Relaxed structures: I4/mmm Hf3Te2(001) on Fm-3m TiN(100)

8 cells of Hf3Te2(001) on 13 of TiN(100), with [110] along [015]; the film is strained by +3.7% and +3.7% in the plane and −2.1% along its normal. The learned potential PET-MAD placed the film on the substrate, for up to three pairs of terminations. DFT then relaxed up to 6 Å on each side of the interface, with the rest of the substrate held and the rest of the film rigid, and the same atoms of each slab alone.

The interface (48 Hf, 78 N, 32 Te and 78 Ti atoms), relaxed in r2SCAN+rVV10:
236
Lattice="-8.9787 -5.9858 0 5.9858 -8.9787 0 0 0 43.2" pbc="T T F"
N -2.991 -11.972 7.368
N 0.001 -11.972 7.368
N -5.984 -8.979 7.368
N -2.992 -8.979 7.368
N 0.001 -8.979 7.368
N 2.994 -8.979 7.368
N -5.984 -5.986 7.368
N -2.991 -5.986 7.368
N 0.001 -5.986 7.368
N 2.994 -5.986 7.368
N -2.991 -2.993 7.368
N 0.001 -2.993 7.368
N 0.001 0 7.368
Ti -1.496 -13.471 7.55
Ti -4.489 -10.478 7.55
Ti -1.496 -10.478 7.55
Ti 1.497 -10.478 7.55
Ti -7.482 -7.485 7.55
Ti -4.489 -7.485 7.55
Ti -1.496 -7.485 7.55
Ti 1.496 -7.485 7.55
Ti 4.489 -7.485 7.55
Ti -4.489 -4.492 7.55
Ti -1.496 -4.492 7.55
Ti 1.496 -4.492 7.55
Ti -1.496 -1.499 7.55
N -1.497 -13.47 9.531
N -4.49 -10.477 9.531
N -1.497 -10.477 9.531
N 1.496 -10.477 9.531
N -7.482 -7.484 9.531
N -4.49 -7.484 9.531
N -1.497 -7.484 9.531
N 1.496 -7.484 9.531
N 4.489 -7.484 9.531
N -4.49 -4.491 9.531
N -1.497 -4.491 9.531
N 1.496 -4.491 9.531
N -1.497 -1.498 9.531
Ti -2.995 -11.974 9.551
Ti -0.002 -11.974 9.551
Ti -5.988 -8.981 9.551
Ti -2.995 -8.981 9.551
Ti -0.002 -8.981 9.551
Ti 2.991 -8.981 9.551
Ti -5.988 -5.988 9.551
Ti -2.995 -5.988 9.551
Ti -0.002 -5.988 9.551
Ti 2.991 -5.988 9.551
Ti -2.995 -2.995 9.551
Ti -0.002 -2.995 9.551
Ti -0.002 -0.002 9.551
Ti -1.499 -13.468 11.631
Ti -4.492 -10.475 11.631
Ti -1.499 -10.475 11.631
Ti 1.494 -10.475 11.631
Ti -7.485 -7.482 11.631
Ti -4.492 -7.482 11.631
Ti -1.499 -7.482 11.631
Ti 1.494 -7.482 11.631
Ti 4.487 -7.482 11.631
Ti -4.492 -4.49 11.631
Ti -1.499 -4.49 11.631
Ti 1.494 -4.49 11.631
Ti -1.499 -1.497 11.631
N -2.993 -11.973 11.661
N 0 -11.973 11.661
N -5.986 -8.98 11.661
N -2.993 -8.98 11.661
N 0 -8.98 11.661
N 2.992 -8.98 11.661
N -5.986 -5.987 11.661
N -2.993 -5.987 11.661
N 0 -5.987 11.661
N 2.992 -5.987 11.661
N -2.993 -2.994 11.661
N 0 -2.994 11.661
N -0.001 -0.001 11.661
N -1.497 -13.47 13.726
N -4.492 -10.476 13.723
N -1.497 -10.475 13.724
N 1.496 -10.477 13.733
N -7.484 -7.484 13.732
N -4.491 -7.482 13.732
N -1.499 -7.481 13.734
N 1.494 -7.484 13.732
N 4.488 -7.485 13.725
N -4.489 -4.49 13.736
N -1.498 -4.49 13.741
N 1.493 -4.491 13.734
N -1.498 -1.499 13.736
Ti -2.994 -11.973 13.769
Ti 0.001 -11.972 13.778
Ti -5.989 -8.981 13.779
Ti -2.995 -8.977 13.776
Ti -0.002 -8.979 13.78
Ti 2.992 -8.982 13.78
Ti -5.986 -5.987 13.78
Ti -2.994 -5.985 13.786
Ti -0.003 -5.986 13.785
Ti 2.989 -5.988 13.776
Ti -2.993 -2.995 13.787
Ti -0.003 -2.996 13.786
Ti -0.001 -0.003 13.778
Ti -1.492 -13.468 15.838
Ti -4.496 -10.476 15.833
Ti -1.497 -10.47 15.836
Ti 4.489 -7.489 15.836
N -2.994 -11.972 15.866
N 0.003 -11.969 15.882
Ti 1.501 -10.475 15.854
N -5.99 -8.98 15.884
N -2.997 -8.976 15.878
N -0.001 -8.977 15.884
N 2.994 -8.982 15.886
Ti -7.484 -7.487 15.853
Ti -4.492 -7.478 15.852
Ti -1.502 -7.476 15.857
Ti 1.491 -7.484 15.851
N -5.985 -5.985 15.886
N -2.995 -5.983 15.898
N -0.005 -5.987 15.897
N 2.989 -5.99 15.878
Ti -4.484 -4.485 15.861
Ti -1.499 -4.49 15.872
Ti 1.487 -4.494 15.857
N -2.991 -2.993 15.899
N -0.001 -2.997 15.898
Ti -1.494 -1.505 15.861
N 0.002 -0.004 15.881
Ti -2.994 -11.971 17.847
Ti -2.985 -14.958 17.876
N -1.498 -13.45 17.946
Ti -0.009 -11.964 17.878
N -4.49 -10.492 17.938
N -1.515 -10.472 17.942
Ti -5.98 -8.984 17.877
Ti -3.001 -8.986 17.87
Ti -0.004 -8.985 17.878
Ti 2.996 -8.97 17.883
N 4.506 -7.48 17.943
Ti -5.994 -5.984 17.883
Ti -3.006 -5.989 17.917
Ti 0.002 -6.001 17.914
Ti 2.998 -5.993 17.868
Ti -2.996 -2.982 17.92
Ti 0.012 -2.993 17.917
N 1.49 -10.465 17.981
N -7.475 -7.479 17.977
N -4.5 -7.492 17.976
N -1.51 -7.494 17.986
N 1.504 -7.49 17.974
N -4.501 -4.479 17.994
N -1.497 -4.492 18.017
N 1.507 -4.504 17.986
N -1.485 -1.486 17.994
Te -0.728 -10.628 21.033
Te -4.46 -9.818 21.037
Te 3.71 -7.576 21.034
Te 0.02 -6.823 21.024
Te -3.71 -6.118 21.024
Te -7.511 -5.378 21.031
Te 0.729 -3.083 21.024
Te -3.013 -2.384 21.024
Hf -2.996 -12.091 22.373
Hf 1.492 -9.097 22.357
Hf -2.216 -8.349 22.369
Hf -5.982 -7.595 22.358
Hf 2.247 -5.328 22.37
Hf -1.493 -4.602 22.384
Hf -5.238 -3.884 22.371
Hf -0.773 -0.862 22.371
Hf -0.729 -10.601 23.971
Hf -4.482 -9.823 23.971
Hf 3.719 -7.596 23.971
Hf 0.013 -6.84 23.977
Hf -3.728 -6.111 23.979
Hf -7.487 -5.374 23.972
Hf 0.741 -3.093 23.979
Hf -3.005 -2.37 23.98
Hf -2.992 -12.088 25.637
Hf 1.497 -9.095 25.637
Hf -2.244 -8.347 25.637
Hf -5.985 -7.598 25.637
Hf 2.245 -5.354 25.637
Hf -1.496 -4.606 25.637
Hf -5.237 -3.857 25.637
Hf -0.748 -0.864 25.637
Te -0.746 -10.592 26.925
Te -4.487 -9.843 26.925
Te 3.743 -7.599 26.925
Te 0.002 -6.851 26.925
Te -3.739 -6.102 26.925
Te -7.48 -5.354 26.925
Te 0.75 -3.109 26.925
Te -2.991 -2.361 26.925
Te -2.992 -12.089 29.967
Te 1.497 -9.096 29.967
Te -2.244 -8.348 29.967
Te -5.985 -7.599 29.967
Te 2.246 -5.355 29.967
Te -1.496 -4.606 29.967
Te -5.237 -3.858 29.967
Te -0.747 -0.865 29.967
Hf -0.748 -10.59 31.254
Hf -4.489 -9.842 31.254
Hf 3.742 -7.597 31.254
Hf 0.001 -6.849 31.254
Hf -3.741 -6.101 31.254
Hf -7.482 -5.352 31.254
Hf 0.749 -3.108 31.254
Hf -2.992 -2.359 31.254
Hf -2.989 -12.088 32.902
Hf 1.5 -9.095 32.902
Hf -2.241 -8.347 32.902
Hf -5.982 -7.598 32.902
Hf 2.248 -5.354 32.902
Hf -1.493 -4.605 32.902
Hf -5.234 -3.857 32.902
Hf -0.745 -0.864 32.902
Hf -0.746 -10.595 34.541
Hf -4.487 -9.847 34.541
Hf 3.743 -7.602 34.541
Hf 0.002 -6.854 34.541
Hf -3.739 -6.105 34.541
Hf -7.48 -5.357 34.541
Hf 0.75 -3.113 34.541
Hf -2.991 -2.364 34.541
Te -2.985 -12.092 35.834
Te 1.504 -9.099 35.834
Te -2.237 -8.351 35.834
Te -5.978 -7.602 35.834
Te 2.252 -5.358 35.834
Te -1.489 -4.609 35.834
Te -5.23 -3.861 35.834
Te -0.74 -0.868 35.834

The strained slab of I4/mmm Hf3Te2(001) alone (48 Hf and 32 Te atoms), relaxed in r2SCAN+rVV10:
80
Lattice="-8.9787 -5.9858 0 5.9858 -8.9787 0 0 0 28" pbc="T T F"
Te -0.75 -10.589 6.588
Te -4.491 -9.84 6.588
Te 3.74 -7.596 6.588
Te -0.001 -6.847 6.588
Te -3.742 -6.099 6.588
Te -7.484 -5.351 6.588
Te 0.747 -3.106 6.588
Te -2.994 -2.358 6.588
Hf -2.994 -12.085 7.914
Hf 1.495 -9.092 7.914
Hf -2.246 -8.344 7.914
Hf -5.987 -7.596 7.914
Hf 2.243 -5.351 7.914
Hf -1.498 -4.603 7.914
Hf -5.239 -3.855 7.914
Hf -0.749 -0.862 7.914
Hf -0.75 -10.588 9.536
Hf -4.491 -9.84 9.536
Hf 3.74 -7.595 9.536
Hf -0.001 -6.847 9.536
Hf -3.743 -6.099 9.536
Hf -7.484 -5.351 9.536
Hf 0.747 -3.106 9.536
Hf -2.994 -2.358 9.536
Hf -2.995 -12.084 11.191
Hf 1.494 -9.091 11.191
Hf -2.247 -8.343 11.191
Hf -5.988 -7.595 11.191
Hf 2.243 -5.35 11.191
Hf -1.499 -4.602 11.191
Hf -5.24 -3.854 11.191
Hf -0.75 -0.861 11.191
Te -0.749 -10.588 12.479
Te -4.49 -9.84 12.479
Te 3.741 -7.595 12.479
Te 0 -6.847 12.479
Te -3.742 -6.098 12.479
Te -7.483 -5.35 12.479
Te 0.748 -3.106 12.479
Te -2.993 -2.357 12.479
Te -2.995 -12.085 15.521
Te 1.495 -9.092 15.521
Te -2.246 -8.344 15.521
Te -5.987 -7.596 15.521
Te 2.243 -5.351 15.521
Te -1.498 -4.603 15.521
Te -5.239 -3.854 15.521
Te -0.75 -0.861 15.521
Hf -0.75 -10.586 16.808
Hf -4.492 -9.838 16.808
Hf 3.739 -7.593 16.808
Hf -0.002 -6.845 16.808
Hf -3.743 -6.097 16.808
Hf -7.484 -5.349 16.808
Hf 0.746 -3.104 16.808
Hf -2.995 -2.356 16.808
Hf -2.992 -12.084 18.456
Hf 1.497 -9.091 18.456
Hf -2.244 -8.343 18.456
Hf -5.985 -7.595 18.456
Hf 2.245 -5.35 18.456
Hf -1.496 -4.602 18.456
Hf -5.237 -3.853 18.456
Hf -0.747 -0.861 18.456
Hf -0.749 -10.591 20.095
Hf -4.49 -9.843 20.095
Hf 3.741 -7.598 20.095
Hf 0 -6.85 20.095
Hf -3.742 -6.102 20.095
Hf -7.483 -5.353 20.095
Hf 0.748 -3.109 20.095
Hf -2.993 -2.361 20.095
Te -2.988 -12.088 21.388
Te 1.502 -9.095 21.388
Te -2.239 -8.347 21.388
Te -5.981 -7.598 21.388
Te 2.25 -5.354 21.388
Te -1.491 -4.606 21.388
Te -5.232 -3.857 21.388
Te -0.743 -0.864 21.388
